Relaxed crystal structures

AlPO4 (Cmcm), relaxed in r2SCAN+rVV10:
{"group": "Cmcm", "cell": {"a": 5.104, "b": 7.536, "c": 5.957}, "sites": [["Al", "4a", 0, 0, 0], ["P", "4c", 0, 0.3484, 0.25], ["O", "8f", 0, 0.2378, 0.0396], ["O", "8g", 0.2495, 0.4706, 0.25]]}

PdCrO4 (Cmcm), relaxed in r2SCAN+rVV10:
{"group": "Cmcm", "cell": {"a": 5.489, "b": 9.758, "c": 5.94}, "sites": [["Pd", "4a", 0, 0, 0], ["Cr", "4c", 0, 0.3688, 0.25], ["O", "8f", 0, 0.2771, 0.0311], ["O", "8g", 0.2587, 0.4736, 0.25]]}

CuSiO2F2 (Cmcm), relaxed in r2SCAN+rVV10:
{"group": "Cmcm", "cell": {"a": 5.264, "b": 9.254, "c": 5.741}, "sites": [["Cu", "4a", 0, 0, 0], ["Si", "4c", 0, 0.3817, 0.25], ["F", "8f", 0, 0.2765, 0.0309], ["O", "8g", 0.2561, 0.4758, 0.25]]}

CuSiO2F2 (Cmcm), relaxed in r2SCAN:
{"group": "Cmcm", "cell": {"a": 5.263, "b": 9.49, "c": 5.756}, "sites": [["Cu", "4a", 0, 0, 0], ["Si", "4c", 0, 0.3823, 0.25], ["F", "8f", 0, 0.2798, 0.0318], ["O", "8g", 0.2566, 0.4742, 0.25]]}

LiPO2F2 (Cmcm), relaxed in r2SCAN+rVV10:
{"group": "Cmcm", "cell": {"a": 5.332, "b": 8.384, "c": 5.946}, "sites": [["Li", "4a", 0, 0, 0], ["P", "4c", 0, 0.3821, 0.25], ["F", "8f", 0, 0.2596, 0.0519], ["O", "8g", 0.2421, 0.4681, 0.25]]}

PdSiO2F2 (Cmcm), relaxed in r2SCAN+rVV10:
{"group": "Cmcm", "cell": {"a": 5.316, "b": 10.492, "c": 5.897}, "sites": [["Pd", "4a", 0, 0, 0], ["Si", "4c", 0, 0.3783, 0.25], ["F", "8f", 0, 0.2919, 0.0313], ["O", "8g", 0.2513, 0.4643, 0.25]]}

CrSiO2F2 (Cmcm), relaxed in r2SCAN+rVV10:
{"group": "Cmcm", "cell": {"a": 5.398, "b": 9.606, "c": 5.841}, "sites": [["Cr", "4a", 0, 0, 0], ["Si", "4c", 0, 0.3787, 0.25], ["F", "8f", 0, 0.2771, 0.0341], ["O", "8g", 0.2507, 0.4672, 0.25]]}

NaAlF4 (Cmcm), relaxed in r2SCAN+rVV10:
{"group": "Cmcm", "cell": {"a": 4.932, "b": 5.277, "c": 11.498}, "sites": [["Na", "4a", 0, 0, 0], ["Al", "4c", 0, 0.3583, 0.25], ["F", "8f", 0, 0.355, 0.0962], ["F", "8g", 0.2487, 0.1054, 0.25]]}

CuSiO2F2 (Imma), relaxed in r2SCAN+rVV10:
{"group": "Imma", "cell": {"a": 5.282, "b": 5.716, "c": 9.599}, "sites": [["Cu", "4a", 0, 0, 0], ["Si", "4e", 0, 0.25, 0.3878], ["F", "8h", 0, 0.0295, 0.2872], ["O", "8i", 0.257, 0.25, 0.4774]]}

CuSiO2F2 (P21/m), relaxed in r2SCAN+rVV10:
{"group": "P2_1/m", "cell": {"a": 5.747, "b": 2.837, "c": 9.131, "beta": 88.84}, "sites": [["Cu", "2e", 0.2531, 0.25, 0.0153], ["Si", "2e", 0.383, 0.75, 0.3107], ["O", "2e", 0.3793, 0.75, 0.1316], ["O", "2e", 0.5, 0.25, 0.3598], ["F", "2e", 0.1329, 0.75, 0.8959], ["F", "2e", 0.125, 0.75, 0.3717]]}
